Relaxed structures from a DFT study of Cu on Si's site at the C core of the basal 30° Shockley partial in SiC (P63mc)

They can include metastable forms and reference structures, such as a clean host or a free molecule. Learned potentials proposed many of the starting structures, and made any amorphous part.

The defect in the dipole's cell (C448CuSi447, charge -1), relaxed in r2SCAN:
896
Lattice="19.1785 -20.1684 -0.681 18.2296 20.1684 0.7312 0 0 12.3107" pbc="T T T"
Si 20.819 -2.199 0.131
C 15.401 -0.329 0.088
Si 11.874 0.266 0.073
C 17.267 -17.957 0.193
Si 20.831 -17.331 0.198
C 20.9 -5.353 0.241
Si 19.106 -4.728 0.226
C 19.057 -2.833 0.155
C 24.434 -2.8 0.184
Si 15.494 -2.22 0.188
Si 26.209 -2.137 0.196
C 15.551 -15.434 0.285
C 20.884 -15.44 0.251
Si 19.111 -14.808 0.26
C 19.14 -12.913 0.29
C 24.5 -12.924 0.316
Si 15.584 -12.286 0.323
Si 20.924 -12.289 0.292
C 15.592 -10.403 0.322
C 20.932 -10.397 0.302
Si 17.368 -9.77 0.3
Si 22.714 -9.762 0.324
C 12.033 -7.888 0.349
C 17.363 -7.879 0.282
C 22.707 -7.861 0.317
Si 15.581 -7.257 0.294
Si 20.919 -7.243 0.283
C 15.564 -5.375 0.266
Si 13.779 -4.749 0.299
Si 24.475 -4.696 0.278
C 13.752 -2.86 0.267
Si 10.242 -2.297 0.328
C 13.805 -12.903 0.362
C 10.258 -10.389 0.423
C 26.288 -10.403 0.386
Si 12.036 -9.768 0.371
Si 10.254 -7.271 0.406
Si 26.286 -7.212 0.393
C 10.25 -5.401 0.406
C 26.282 -5.3 0.359
Si 28.071 -9.77 0.452
C 28.067 -7.857 0.478
Si 8.481 -4.77 0.489
Si 29.896 -4.7 0.544
C 8.48 -2.893 0.541
C 31.673 -5.352 0.597
C 29.94 -2.802 0.604
Si 8.649 0.257 0.628
C 3.21 -2.843 0.672
Si 4.99 -2.219 0.656
Si 31.753 -2.192 0.69
C 5.058 -0.324 0.763
C 31.879 -0.297 0.837
Si 3.317 0.314 0.785
Si 35.419 0.321 0.839
Si 30.142 0.345 0.91
C 3.418 2.206 0.878
Si 7.043 2.792 0.946
C 8.837 2.126 1.003
C 30.201 2.242 1.025
Si 33.738 2.846 0.961
C 7.085 4.69 1.001
Si 5.3 5.34 0.967
Si 7.111 7.86 1.043
Si 28.48 2.973 1.141
Si 10.697 5.294 1.127
Si 32.016 5.376 1.068
C 10.689 7.211 1.127
C 28.49 4.828 1.162
Si 26.71 5.423 1.239
C 26.708 7.299 1.23
Si 12.472 7.849 1.208
Si 28.488 7.909 1.17
C 12.465 9.751 1.217
Si 24.928 10.405 1.225
C 24.929 12.284 1.219
Si 12.473 12.921 1.249
C 24.999 2.253 1.315
C 12.497 4.684 1.263
C 23.183 4.754 1.322
Si 16.076 5.347 1.329
Si 21.404 5.374 1.343
C 16.052 7.245 1.285
C 21.384 7.266 1.309
Si 17.828 7.875 1.305
Si 23.154 7.9 1.284
C 17.818 9.765 1.293
C 23.15 9.778 1.265
Si 14.249 10.387 1.263
Si 19.597 10.4 1.292
C 14.253 12.289 1.283
C 19.603 12.293 1.3
Si 17.828 12.915 1.309
Si 23.16 12.913 1.268
C 17.852 14.805 1.34
C 23.173 14.794 1.3
Si 16.081 15.438 1.34
Si 21.411 15.433 1.338
Si 25.075 0.353 1.437
C 14.343 2.189 1.425
C 19.708 2.216 1.428
Si 12.523 2.784 1.358
Si 17.918 2.836 1.427
Si 23.224 2.866 1.371
C 17.866 4.726 1.359
C 16.13 17.333 1.401
Si 17.921 17.964 1.419
C 23.345 -0.297 1.526
Si 19.809 0.321 1.534
C 17.999 19.859 1.498
C 18.064 -0.321 1.575
Si 14.457 0.294 1.604
C 19.927 -17.958 1.723
Si 18.164 -17.328 1.74
C 16.402 -2.846 1.726
C 21.734 -2.822 1.693
Si 18.154 -2.21 1.683
Si 23.503 -2.181 1.688
C 12.676 -0.352 1.705
C 18.213 -15.439 1.794
Si 16.445 -14.804 1.823
Si 21.79 -14.814 1.799
C 21.817 -12.915 1.829
Si 18.251 -12.289 1.834
C 18.26 -10.401 1.838
Si 20.038 -9.767 1.838
C 14.695 -7.879 1.842
C 20.032 -7.871 1.823
Si 18.248 -7.252 1.814
C 18.229 -5.364 1.777
C 23.584 -5.334 1.819
Si 16.442 -4.738 1.786
Si 21.784 -4.718 1.774
C 27.208 -2.721 1.816
Si 12.827 -2.238 1.796
C 16.47 -12.912 1.853
Si 12.923 -12.272 1.911
Si 23.605 -12.293 1.852
C 12.928 -10.397 1.902
C 23.61 -10.396 1.87
Si 14.702 -9.768 1.863
Si 25.394 -9.761 1.915
C 25.389 -7.848 1.921
Si 12.912 -7.26 1.876
Si 23.599 -7.23 1.861
C 12.895 -5.376 1.857
Si 11.111 -4.748 1.93
Si 27.192 -4.655 1.904
C 11.063 -2.827 1.941
Si 9.365 -9.769 1.969
C 9.363 -7.895 1.952
Si 7.59 -7.269 2.017
Si 28.966 -7.226 2.035
C 7.597 -5.396 2.041
C 28.976 -5.319 2.052
Si 5.839 -4.746 2.104
Si 7.661 -2.255 2.12
Si 29.052 -2.16 2.144
Si 32.581 -4.723 2.161
C 5.869 -2.853 2.168
C 32.631 -2.826 2.228
Si 2.343 -2.208 2.22
C 7.809 -0.361 2.218
Si 34.43 -2.202 2.268
C 2.412 -0.312 2.3
Si 0.663 0.319 2.32
Si 6.016 0.288 2.289
Si 27.636 0.551 2.347
C 34.519 -0.306 2.367
Si 32.761 0.329 2.403
Si 4.34 2.821 2.434
C 29.274 -0.293 2.455
C 6.118 2.179 2.452
C 32.843 2.219 2.496
C 4.391 4.715 2.491
Si 9.777 2.726 2.627
Si 31.091 2.862 2.566
C 9.79 4.647 2.631
C 31.124 4.75 2.613
Si 7.999 5.309 2.564
C 8.007 7.223 2.587
C 27.62 2.37 2.704
Si 29.37 5.421 2.693
C 29.376 7.296 2.7
Si 9.793 7.847 2.656
C 9.787 9.754 2.681
Si 11.57 10.39 2.747
Si 25.852 2.92 2.824
C 25.827 4.792 2.797
Si 13.394 5.326 2.803
Si 24.054 5.399 2.844
C 13.375 7.229 2.763
C 24.043 7.283 2.82
Si 15.154 7.864 2.812
Si 20.494 7.885 2.846
Si 25.818 7.907 2.775
C 15.144 9.758 2.808
C 20.486 9.771 2.83
C 25.816 9.779 2.756
Si 16.926 10.393 2.83
Si 22.263 10.405 2.808
C 11.57 12.299 2.773
C 16.932 12.29 2.843
C 22.267 12.292 2.81
Si 15.153 12.914 2.832
Si 20.496 12.916 2.839
C 11.605 2.135 2.899
C 22.358 2.231 2.93
C 15.191 4.712 2.87
C 20.528 4.737 2.894
Si 18.745 5.36 2.891
C 18.721 7.255 2.851
C 15.177 14.807 2.863
C 20.515 14.802 2.871
Si 18.749 15.436 2.889
C 18.79 17.33 2.949
C 26.056 -0.247 2.99
Si 22.448 0.336 3.046
C 17.04 2.206 2.976
Si 15.239 2.821 2.952
Si 20.577 2.848 2.952
C 15.411 -0.335 3.133
C 20.703 -0.311 3.093
Si 17.153 0.309 3.09
C 19.059 -2.834 3.235
Si 20.819 -2.199 3.211
C 17.267 -17.956 3.27
Si 20.834 -17.333 3.274
C 20.885 -15.441 3.328
Si 19.112 -14.809 3.338
C 15.567 -5.376 3.34
C 20.9 -5.354 3.319
Si 19.107 -4.729 3.304
C 13.751 -2.868 3.319
C 24.451 -2.787 3.261
Si 15.496 -2.225 3.252
Si 26.237 -2.117 3.28
Si 11.793 0.249 3.3
C 15.551 -15.434 3.362
C 13.806 -12.904 3.439
C 19.14 -12.913 3.368
C 24.498 -12.923 3.393
Si 15.584 -12.287 3.399
Si 20.925 -12.289 3.369
C 15.593 -10.404 3.396
C 20.932 -10.398 3.38
Si 12.037 -9.771 3.447
Si 17.369 -9.771 3.377
Si 22.714 -9.763 3.402
C 12.034 -7.893 3.427
C 17.364 -7.879 3.358
C 22.707 -7.862 3.395
Si 15.583 -7.259 3.372
Si 20.919 -7.244 3.361
C 26.284 -5.3 3.435
Si 13.783 -4.757 3.375
Si 24.481 -4.69 3.355
C 10.257 -10.39 3.5
C 26.288 -10.404 3.464
Si 28.071 -9.77 3.53
Si 10.252 -7.284 3.477
Si 26.286 -7.212 3.469
C 10.247 -5.418 3.478
C 28.068 -7.856 3.555
Si 8.477 -4.787 3.58
Si 29.894 -4.701 3.627
C 8.472 -2.915 3.645
Si 10.23 -2.317 3.58
C 31.672 -5.352 3.676
C 3.216 -2.843 3.741
C 29.936 -2.804 3.694
Si 4.999 -2.221 3.724
Si 31.748 -2.188 3.775
C 5.075 -0.325 3.803
Si 3.325 0.312 3.841
C 31.859 -0.294 3.933
Si 8.591 0.26 3.854
Si 35.421 0.321 3.917
Si 30.102 0.352 4.005
C 3.423 2.204 3.953
Si 7.034 2.801 4.029
Si 33.738 2.847 4.039
Si 5.298 5.343 4.046
C 8.809 2.139 4.094
C 30.204 2.24 4.109
C 7.08 4.696 4.08
Si 32.017 5.376 4.145
Si 7.111 7.859 4.121
C 10.217 -0.507 4.157
Si 28.474 2.929 4.228
C 28.486 4.804 4.243
Si 10.699 5.293 4.202
C 10.69 7.21 4.203
Si 28.487 7.909 4.247
C 12.502 4.685 4.333
Si 26.712 5.417 4.317
C 26.709 7.296 4.308
Si 12.473 7.849 4.286
C 12.465 9.751 4.296
C 23.15 9.778 4.342
Si 14.249 10.388 4.341
Si 24.928 10.404 4.302
C 24.929 12.284 4.296
Si 12.473 12.921 4.327
Si 23.16 12.912 4.344
C 24.999 2.262 4.389
Si 12.535 2.789 4.429
Si 23.225 2.867 4.446
C 17.865 4.725 4.438
C 23.182 4.755 4.399
Si 16.075 5.345 4.408
Si 21.405 5.374 4.42
C 16.052 7.243 4.363
C 21.384 7.266 4.387
Si 17.827 7.875 4.383
Si 23.154 7.899 4.361
C 17.818 9.764 4.371
Si 19.597 10.399 4.37
C 14.253 12.289 4.361
C 19.603 12.292 4.378
Si 17.828 12.915 4.387
C 17.851 14.804 4.419
C 23.173 14.794 4.374
Si 16.081 15.437 4.418
Si 21.411 15.433 4.414
Si 25.114 0.371 4.497
C 14.358 2.188 4.496
C 19.706 2.216 4.507
Si 17.915 2.834 4.507
C 16.13 17.333 4.479
Si 17.92 17.963 4.497
C 23.365 -0.288 4.587
Si 19.799 0.32 4.614
C 17.999 19.859 4.578
C 18.047 -0.32 4.655
Si 14.538 0.292 4.664
C 19.93 -17.96 4.8
Si 18.166 -17.33 4.818
C 16.398 -2.844 4.8
C 21.738 -2.82 4.768
Si 18.15 -2.21 4.759
Si 23.508 -2.173 4.761
C 12.85 -0.371 4.753
C 18.214 -15.44 4.871
Si 16.445 -14.805 4.901
Si 21.788 -14.811 4.877
C 16.47 -12.912 4.93
C 21.816 -12.913 4.907
Si 18.251 -12.289 4.911
Si 23.606 -12.294 4.931
C 18.26 -10.402 4.915
C 23.61 -10.396 4.948
Si 14.707 -9.776 4.941
Si 20.038 -9.768 4.915
C 14.708 -7.895 4.92
C 20.032 -7.872 4.901
Si 18.247 -7.252 4.891
Si 23.599 -7.23 4.937
C 12.931 -5.422 4.935
C 18.228 -5.365 4.854
C 23.585 -5.335 4.893
Si 16.44 -4.738 4.865
Si 21.786 -4.716 4.85
C 27.199 -2.732 4.897
Si 12.879 -2.271 4.871
Si 12.924 -12.273 4.988
C 12.929 -10.398 4.979
Si 9.365 -9.77 5.048
Si 25.394 -9.761 4.993
C 9.364 -7.897 5.03
C 25.389 -7.848 4.998
Si 12.93 -7.285 4.955
Si 11.154 -4.839 5.005
Si 27.189 -4.659 4.982
C 11.173 -3.013 4.976
Si 7.59 -7.274 5.097
Si 28.966 -7.227 5.113
C 7.59 -5.404 5.121
C 28.974 -5.323 5.13
Si 5.832 -4.753 5.184
Si 32.583 -4.725 5.238
C 5.842 -2.868 5.244
Si 7.607 -2.255 5.206
Si 29.023 -2.148 5.223
C 32.635 -2.829 5.304
Si 2.353 -2.208 5.296
Si 34.432 -2.202 5.344
C 7.614 -0.359 5.309
C 2.433 -0.312 5.375
C 34.525 -0.307 5.442
Si 0.673 0.317 5.397
Si 5.929 0.301 5.378
C 29.162 -0.263 5.515
Si 32.773 0.331 5.472
C 6.098 2.189 5.531
Si 4.332 2.831 5.514
C 32.847 2.221 5.573
Si 31.095 2.864 5.64
C 4.386 4.721 5.569
Si 8.002 5.307 5.641
Si 9.799 2.733 5.694
C 9.796 4.65 5.707
C 31.126 4.752 5.69
C 8.008 7.221 5.665
Si 9.793 7.845 5.734
C 27.591 2.373 5.778
Si 29.371 5.423 5.762
C 13.373 7.225 5.842
C 29.377 7.297 5.775
C 9.787 9.753 5.759
C 25.815 9.779 5.833
Si 11.57 10.39 5.825
C 10.247 -0.529 5.897
Si 25.838 2.93 5.899
C 25.822 4.799 5.876
Si 13.391 5.318 5.885
Si 24.051 5.402 5.922
C 18.722 7.255 5.928
C 24.042 7.285 5.898
Si 15.153 7.862 5.891
Si 20.494 7.886 5.924
Si 25.817 7.907 5.852
C 15.143 9.756 5.886
C 20.487 9.771 5.907
Si 16.925 10.393 5.907
Si 22.264 10.406 5.887
C 11.57 12.298 5.851
C 16.931 12.29 5.921
C 22.269 12.293 5.888
Si 15.153 12.913 5.909
Si 20.498 12.917 5.917
C 15.178 14.806 5.941
C 20.517 14.803 5.949
C 25.949 -0.285 6.046
C 11.636 2.146 5.958
C 22.362 2.23 6.007
Si 15.233 2.817 6.034
Si 20.579 2.847 6.03
C 15.189 4.709 5.951
C 20.529 4.736 5.971
Si 18.746 5.36 5.968
Si 18.751 15.437 5.967
C 18.794 17.331 6.025
Si 22.459 0.336 6.114
Si 27.59 0.555 6.141
C 17.036 2.206 6.058
C 15.4 -0.332 6.243
C 20.711 -0.311 6.166
Si 11.868 0.249 6.208
Si 17.146 0.31 6.187
C 17.267 -17.957 6.348
C 19.058 -2.834 6.311
C 24.434 -2.8 6.34
Si 15.503 -2.223 6.335
Si 20.82 -2.199 6.287
Si 20.833 -17.333 6.353
C 15.551 -15.435 6.44
C 20.885 -15.441 6.406
Si 19.112 -14.809 6.416
C 19.14 -12.913 6.445
Si 20.924 -12.289 6.447
C 17.366 -7.881 6.436
Si 15.585 -7.261 6.45
Si 20.919 -7.244 6.438
C 15.571 -5.379 6.419
C 20.9 -5.353 6.396
Si 19.107 -4.729 6.381
Si 24.474 -4.696 6.433
C 13.775 -2.868 6.404
Si 26.209 -2.137 6.352
C 13.805 -12.904 6.517
C 24.501 -12.927 6.471
Si 15.584 -12.288 6.478
C 15.594 -10.406 6.477
C 20.932 -10.398 6.457
C 26.288 -10.404 6.541
Si 12.037 -9.773 6.527
Si 17.369 -9.772 6.455
Si 22.714 -9.763 6.479
C 12.036 -7.897 6.505
C 22.708 -7.861 6.473
Si 26.286 -7.212 6.548
C 26.282 -5.3 6.514
Si 13.787 -4.758 6.458
Si 10.272 -2.348 6.474
C 10.257 -10.391 6.579
Si 28.071 -9.77 6.608
C 28.067 -7.857 6.633
Si 10.252 -7.287 6.562
C 10.249 -5.432 6.557
Si 8.487 -4.784 6.65
Si 29.895 -4.7 6.699
C 8.493 -2.909 6.688
C 31.673 -5.352 6.753
C 3.215 -2.843 6.822
C 29.939 -2.802 6.759
Si 4.999 -2.22 6.808
Si 31.753 -2.192 6.846
Si 8.675 0.235 6.76
C 5.071 -0.325 6.911
Si 3.325 0.312 6.938
C 31.879 -0.297 6.993
Si 35.42 0.321 6.995
C 3.422 2.204 7.033
Si 30.142 0.344 7.066
Si 7.051 2.782 7.1
Si 33.738 2.846 7.117
Si 5.303 5.336 7.123
C 8.847 2.111 7.151
C 30.201 2.242 7.18
C 7.089 4.684 7.156
Si 32.016 5.376 7.224
Si 7.112 7.858 7.198
Si 28.48 2.973 7.297
C 28.49 4.828 7.317
Si 10.696 5.289 7.283
C 10.689 7.208 7.283
Si 28.487 7.907 7.326
C 12.494 4.674 7.419
Si 26.71 5.423 7.395
C 16.053 7.244 7.441
C 26.708 7.298 7.386
Si 12.472 7.848 7.364
Si 23.154 7.9 7.439
C 12.464 9.751 7.373
C 17.818 9.765 7.448
C 23.15 9.778 7.42
Si 14.248 10.387 7.418
Si 19.597 10.4 7.448
Si 24.928 10.404 7.382
C 14.253 12.289 7.438
C 24.93 12.283 7.377
Si 12.473 12.921 7.405
Si 23.162 12.914 7.425
C 24.999 2.253 7.47
Si 12.517 2.767 7.516
Si 23.224 2.866 7.527
C 17.866 4.725 7.515
C 23.183 4.754 7.477
Si 16.076 5.346 7.485
Si 21.404 5.374 7.498
C 21.384 7.265 7.465
Si 17.828 7.875 7.461
C 19.603 12.293 7.455
Si 17.828 12.915 7.464
C 17.852 14.804 7.496
C 23.175 14.794 7.457
Si 16.081 15.437 7.495
Si 21.413 15.433 7.494
Si 25.074 0.353 7.592
C 14.339 2.183 7.581
C 19.708 2.216 7.583
Si 17.917 2.835 7.583
C 16.13 17.333 7.557
Si 17.921 17.963 7.574
C 18.062 -0.322 7.73
C 23.345 -0.297 7.681
Si 19.808 0.32 7.69
C 17.999 19.859 7.653
C 21.733 -2.822 7.849
Si 18.152 -2.211 7.838
Si 23.502 -2.181 7.844
Si 14.445 0.287 7.759
C 19.928 -17.959 7.878
Si 18.165 -17.329 7.895
C 18.213 -15.439 7.949
C 18.23 -5.365 7.932
Si 16.443 -4.74 7.942
Si 21.783 -4.718 7.929
C 16.402 -2.847 7.881
Si 12.828 -2.264 7.934
C 12.663 -0.368 7.852
Si 16.445 -14.805 7.979
Si 21.791 -14.815 7.954
C 16.47 -12.913 8.008
C 21.817 -12.915 7.984
Si 18.251 -12.289 7.989
Si 23.606 -12.294 8.007
C 18.26 -10.402 7.994
C 23.61 -10.396 8.025
Si 14.704 -9.772 8.019
Si 20.039 -9.767 7.993
C 14.701 -7.888 7.997
C 20.033 -7.872 7.979
Si 12.919 -7.268 8.032
Si 18.249 -7.252 7.969
Si 23.598 -7.23 8.016
C 12.909 -5.398 8.011
C 23.584 -5.335 7.974
C 11.144 -2.92 7.966
C 27.208 -2.721 7.972
Si 12.923 -12.273 8.067
C 12.929 -10.399 8.058
Si 9.365 -9.768 8.128
Si 25.394 -9.761 8.07
C 9.364 -7.897 8.113
C 25.389 -7.848 8.076
Si 11.128 -4.753 8.068
Si 27.192 -4.655 8.059
Si 7.595 -7.264 8.176
Si 28.966 -7.226 8.19
C 7.604 -5.394 8.2
C 28.976 -5.319 8.207
Si 5.848 -4.739 8.261
Si 32.581 -4.723 8.316
C 5.872 -2.848 8.314
Si 7.692 -2.258 8.289
Si 29.052 -2.16 8.3
C 32.631 -2.826 8.384
Si 2.349 -2.208 8.374
Si 34.431 -2.202 8.423
C 7.829 -0.361 8.367
Si 6.029 0.285 8.442
C 2.416 -0.313 8.453
C 34.519 -0.306 8.522
Si 0.666 0.319 8.474
Si 27.636 0.551 8.502
C 29.274 -0.293 8.61
Si 32.761 0.329 8.558
C 6.121 2.177 8.606
Si 4.343 2.819 8.589
C 4.392 4.714 8.646
C 32.844 2.219 8.651
Si 31.092 2.862 8.721
Si 8 5.305 8.719
C 8.007 7.22 8.743
Si 9.775 2.712 8.784
C 9.789 4.639 8.787
C 31.124 4.75 8.769
Si 29.369 5.42 8.848
Si 9.792 7.845 8.811
C 9.787 9.753 8.837
C 27.62 2.369 8.86
C 13.375 7.226 8.918
C 29.376 7.296 8.857
Si 25.818 7.907 8.931
C 25.816 9.779 8.912
Si 11.569 10.389 8.902
C 11.57 12.298 8.928
Si 25.852 2.919 8.98
C 15.191 4.71 9.024
C 20.528 4.737 9.049
C 25.828 4.792 8.952
Si 13.392 5.321 8.957
Si 18.745 5.36 9.046
Si 24.054 5.399 9
C 18.721 7.255 9.006
C 24.043 7.283 8.975
Si 15.153 7.862 8.967
Si 20.494 7.886 9.002
C 15.144 9.757 8.963
C 20.486 9.771 8.985
Si 16.926 10.393 8.985
Si 22.264 10.406 8.964
C 16.931 12.29 8.998
C 22.268 12.293 8.966
Si 15.153 12.914 8.987
Si 20.497 12.917 8.995
C 15.177 14.807 9.018
C 20.517 14.803 9.027
Si 18.751 15.436 9.044
C 26.056 -0.247 9.146
C 11.593 2.107 9.059
C 17.039 2.205 9.131
C 22.358 2.23 9.085
Si 15.236 2.818 9.107
Si 20.577 2.848 9.108
C 18.793 17.33 9.103
C 20.702 -0.311 9.248
Si 17.148 0.308 9.244
Si 22.447 0.336 9.201
C 15.405 -0.336 9.289
C 17.267 -17.957 9.425
Si 20.834 -17.333 9.429
C 19.055 -2.834 9.392
C 24.45 -2.787 9.416
Si 15.49 -2.227 9.407
Si 20.816 -2.199 9.367
Si 26.237 -2.117 9.436
C 15.551 -15.434 9.517
C 20.885 -15.441 9.483
Si 19.112 -14.809 9.493
C 19.14 -12.913 9.523
C 24.498 -12.922 9.549
Si 20.924 -12.289 9.524
C 20.932 -10.398 9.535
Si 17.369 -9.771 9.533
C 17.365 -7.88 9.513
Si 15.583 -7.259 9.526
Si 20.919 -7.244 9.516
C 15.568 -5.377 9.495
C 20.899 -5.354 9.475
Si 13.781 -4.757 9.527
Si 19.106 -4.729 9.461
Si 24.48 -4.69 9.51
C 13.75 -2.869 9.474
Si 11.769 0.189 9.481
C 13.806 -12.904 9.595
Si 15.584 -12.287 9.555
C 15.593 -10.405 9.553
C 26.288 -10.404 9.619
Si 12.036 -9.769 9.603
Si 22.714 -9.763 9.557
C 12.034 -7.892 9.582
C 22.707 -7.862 9.551
Si 10.254 -7.268 9.635
Si 26.286 -7.212 9.625
C 10.254 -5.402 9.629
C 26.284 -5.3 9.59
Cu 10.307 -2.174 9.594
C 10.257 -10.388 9.657
Si 28.071 -9.77 9.685
C 28.068 -7.856 9.71
Si 8.491 -4.745 9.738
C 31.672 -5.352 9.831
Si 29.894 -4.701 9.782
C 8.401 -2.903 9.823
C 29.936 -2.804 9.849
C 3.218 -2.842 9.895
Si 5.006 -2.222 9.878
Si 31.748 -2.188 9.93
C 5.079 -0.324 9.956
Si 8.566 0.25 10.037
Si 3.328 0.311 9.994
C 31.859 -0.294 10.089
Si 35.422 0.321 10.072
C 3.423 2.204 10.107
Si 30.102 0.352 10.16
Si 7.029 2.802 10.186
Si 33.738 2.846 10.194
C 7.078 4.697 10.236
Si 5.297 5.343 10.201
C 8.802 2.142 10.253
C 30.204 2.24 10.264
Si 32.017 5.376 10.301
Si 7.111 7.859 10.276
Si 28.474 2.929 10.383
C 28.486 4.804 10.399
Si 10.698 5.29 10.356
C 10.69 7.208 10.358
Si 12.472 7.848 10.44
Si 28.487 7.91 10.404
C 10.172 -0.452 10.508
C 24.999 2.262 10.544
C 12.5 4.679 10.486
Si 26.712 5.418 10.473
C 16.052 7.243 10.518
C 21.384 7.266 10.542
C 26.709 7.296 10.463
Si 17.827 7.875 10.538
Si 23.155 7.9 10.516
C 12.465 9.751 10.45
C 17.818 9.764 10.526
C 23.151 9.779 10.497
Si 14.249 10.387 10.496
Si 19.597 10.4 10.526
Si 24.928 10.407 10.458
C 14.253 12.289 10.516
C 19.603 12.293 10.533
C 24.931 12.286 10.452
Si 12.473 12.921 10.482
Si 17.828 12.915 10.542
Si 23.163 12.916 10.499
C 23.176 14.797 10.528
Si 12.53 2.778 10.582
Si 23.225 2.867 10.601
C 17.865 4.724 10.593
C 23.182 4.755 10.554
Si 16.075 5.345 10.562
Si 21.405 5.375 10.575
C 17.852 14.804 10.574
Si 16.082 15.437 10.573
Si 21.414 15.435 10.568
C 16.131 17.333 10.634
C 23.365 -0.288 10.742
Si 25.114 0.371 10.653
C 14.358 2.189 10.652
C 19.705 2.215 10.662
Si 17.915 2.834 10.661
Si 17.922 17.963 10.652
C 18 19.859 10.732
C 18.045 -0.32 10.81
Si 14.535 0.295 10.82
Si 19.798 0.32 10.769
C 21.737 -2.82 10.924
Si 18.144 -2.21 10.916
Si 23.507 -2.173 10.916
C 12.851 -0.365 10.926
C 19.93 -17.959 10.955
Si 18.166 -17.329 10.973
C 18.213 -15.439 11.027
Si 21.786 -14.81 11.033
Si 18.246 -7.251 11.047
C 18.225 -5.364 11.011
C 23.585 -5.335 11.048
Si 16.436 -4.737 11.02
Si 21.786 -4.716 11.006
C 16.388 -2.843 10.96
Si 12.866 -2.253 11.017
Si 16.445 -14.805 11.057
C 16.47 -12.912 11.087
C 21.815 -12.912 11.062
Si 12.924 -12.271 11.144
Si 18.25 -12.289 11.067
Si 23.605 -12.293 11.086
C 12.929 -10.395 11.136
C 18.26 -10.401 11.071
C 23.61 -10.395 11.103
Si 14.706 -9.773 11.096
Si 20.038 -9.767 11.071
Si 25.394 -9.76 11.148
C 14.705 -7.891 11.075
C 20.031 -7.871 11.057
Si 12.927 -7.276 11.108
Si 23.599 -7.23 11.092
C 12.927 -5.412 11.088
Si 11.15 -4.797 11.147
Si 27.19 -4.659 11.137
C 27.199 -2.732 11.053
Si 9.367 -9.763 11.204
C 9.366 -7.886 11.189
C 25.389 -7.847 11.153
C 11.203 -2.974 11.226
Si 7.592 -7.265 11.252
Si 28.966 -7.227 11.268
C 7.593 -5.398 11.278
C 28.974 -5.323 11.285
Si 5.834 -4.746 11.339
Si 32.583 -4.725 11.393
C 5.828 -2.863 11.413
Si 7.6 -2.246 11.351
Si 29.023 -2.148 11.378
C 32.636 -2.829 11.459
Si 2.354 -2.208 11.451
Si 34.433 -2.202 11.499
C 2.433 -0.312 11.529
C 7.591 -0.35 11.491
Si 5.915 0.306 11.54
C 34.525 -0.306 11.597
Si 0.673 0.317 11.551
Si 32.773 0.331 11.627
C 29.162 -0.263 11.671
C 6.091 2.195 11.689
C 32.847 2.221 11.728
Si 4.328 2.834 11.67
C 4.383 4.724 11.724
Si 31.096 2.864 11.795
C 31.126 4.752 11.845
Si 8.001 5.309 11.796
C 8.007 7.222 11.821
C 27.591 2.373 11.933
Si 9.795 2.736 11.852
C 9.795 4.652 11.864
Si 29.371 5.423 11.917
C 29.377 7.298 11.931
Si 9.793 7.846 11.888
C 9.787 9.754 11.914
C 25.822 4.799 12.032
Si 13.391 5.319 12.036
C 13.373 7.225 11.996
Si 15.153 7.862 12.045
Si 25.818 7.909 12.007
C 15.143 9.756 12.041
C 25.817 9.782 11.989
Si 11.57 10.39 11.98
Si 22.264 10.407 12.041
C 11.57 12.298 12.006
C 22.269 12.294 12.042
C 10.229 -0.475 12.121
C 11.637 2.156 12.12
Si 25.838 2.93 12.054
C 15.189 4.711 12.105
C 20.529 4.736 12.126
Si 18.746 5.36 12.123
Si 24.051 5.403 12.077
C 18.722 7.255 12.084
C 24.042 7.286 12.053
Si 20.494 7.886 12.079
C 20.487 9.771 12.063
Si 16.925 10.393 12.063
C 16.931 12.29 12.076
Si 15.153 12.913 12.064
Si 20.498 12.918 12.072
C 15.178 14.806 12.096
C 20.518 14.804 12.103
Si 18.751 15.437 12.122
C 25.949 -0.285 12.201
C 17.037 2.206 12.213
C 22.362 2.231 12.162
Si 15.234 2.819 12.187
Si 20.579 2.847 12.185
C 18.795 17.332 12.18
C 20.711 -0.311 12.32
Si 17.147 0.31 12.342
Si 22.459 0.336 12.268
Si 27.59 0.555 12.296
